Relaxed structures: P42/mnm TaO2(100) on Fm-3m SrCl2(111)

3 cells of TaO2(100) on 2 of SrCl2(111), with [010] along [10-1]; the film is strained by −0.4% and −0.5% in the plane and +0.7% along its normal. The learned potential PET-MAD placed the film on the substrate, for up to three pairs of terminations. DFT then relaxed up to 6 Å on each side of the interface, with the rest of the substrate held and the rest of the film rigid, and the same atoms of each slab alone.

The interface (20 Cl, 30 O, 10 Sr and 15 Ta atoms), relaxed in r2SCAN+rVV10:
75
Lattice="4.923 0 0 0 8.5269 0 0 0 44.8" pbc="T T F"
Cl 2.463 1.424 6.599
Cl 0.002 5.687 6.599
Sr 4.921 2.84 7.701
Sr 2.459 7.103 7.701
Cl 0.001 0.001 8.701
Cl 2.462 4.264 8.701
Cl 4.921 2.842 10.699
Cl 2.46 7.105 10.699
Sr 0 0 11.698
Sr 2.462 4.263 11.698
Cl 2.462 1.421 12.703
Cl 0 5.685 12.703
Cl 0 0 14.713
Cl 2.462 4.263 14.713
Sr 2.462 1.421 15.718
Sr 0 5.685 15.718
Cl 0 2.842 16.723
Cl 2.462 7.106 16.723
Cl 2.462 1.421 18.733
Cl 0 5.685 18.733
Sr 0 2.842 19.738
Sr 2.462 7.106 19.738
Cl 2.459 4.261 20.637
Cl 4.919 8.506 20.834
Cl 4.918 2.866 22.697
Cl 2.442 6.994 22.834
Sr 2.459 4.133 23.574
Sr 0.019 8.492 23.983
Cl 2.51 1.451 24.75
O 1.074 4.004 25.554
Cl 3.47 5.552 25.869
O 0.85 7.095 25.953
O 0.071 1.072 26.302
Ta 1.035 2.687 26.974
Ta 1.067 5.337 27.076
Ta 0.927 8.287 27.416
O 2.153 1.179 27.993
O 2.194 3.95 28.019
O 2.069 6.839 28.211
O 4.645 2.574 28.467
O 4.655 5.483 28.554
O 4.437 8.212 28.683
Ta 3.49 1.317 29.607
Ta 3.53 3.957 29.565
Ta 3.455 6.659 29.673
O 2.354 2.576 30.617
O 2.362 5.34 30.638
O 2.459 8.267 30.552
O 4.857 1.145 31.043
O 4.867 3.986 31.078
O 4.838 6.851 31.072
Ta 1.013 2.573 32.093
Ta 1.013 5.415 32.093
Ta 1.013 8.258 32.093
O 2.114 1.152 33.142
O 2.114 3.994 33.142
O 2.114 6.836 33.142
O 4.615 2.566 33.6
O 4.615 5.409 33.6
O 4.615 8.251 33.6
Ta 3.455 1.147 34.574
Ta 3.455 3.989 34.574
Ta 3.455 6.832 34.574
O 2.283 2.568 35.602
O 2.283 5.411 35.602
O 2.283 8.253 35.602
O 4.604 1.152 36.263
O 4.604 3.995 36.263
O 4.604 6.837 36.263
Ta 0.96 2.575 36.967
Ta 0.96 5.417 36.967
Ta 0.96 8.259 36.967
O 1.38 1.153 38.217
O 1.38 3.995 38.217
O 1.38 6.837 38.217

The strained slab of P42/mnm TaO2(100) alone (30 O and 15 Ta atoms), relaxed in r2SCAN+rVV10:
45
Lattice="4.923 0 0 0 8.5269 0 0 0 25.6" pbc="T T F"
O 1 3.919 6.538
O 0.394 1.061 6.975
O 0.393 6.778 6.975
Ta 1.164 2.612 7.953
Ta 1.165 5.227 7.951
Ta 0.9 8.183 8.091
O 2.539 3.919 8.622
O 2.281 1.034 8.734
O 2.282 6.806 8.733
O 4.768 2.473 9.36
O 4.77 5.366 9.36
O 4.548 8.184 9.478
Ta 3.495 1.239 10.407
Ta 3.581 3.922 10.377
Ta 3.496 6.6 10.406
O 2.454 8.184 11.279
O 2.36 2.528 11.388
O 2.36 5.312 11.389
O 4.851 1.068 11.845
O 4.852 6.773 11.845
O 4.88 3.92 11.885
Ta 1.035 2.5 12.876
Ta 1.035 5.342 12.876
Ta 1.035 8.185 12.876
O 2.136 1.079 13.925
O 2.136 3.921 13.925
O 2.136 6.763 13.925
O 4.637 2.493 14.383
O 4.637 5.336 14.383
O 4.637 8.178 14.383
Ta 3.476 1.074 15.357
Ta 3.476 3.916 15.357
Ta 3.476 6.759 15.357
O 2.304 2.495 16.386
O 2.304 5.338 16.386
O 2.304 8.18 16.386
O 4.625 1.079 17.046
O 4.625 3.922 17.046
O 4.625 6.764 17.046
Ta 0.981 2.502 17.75
Ta 0.981 5.344 17.75
Ta 0.981 8.187 17.75
O 1.401 1.08 19
O 1.401 3.922 19
O 1.401 6.764 19
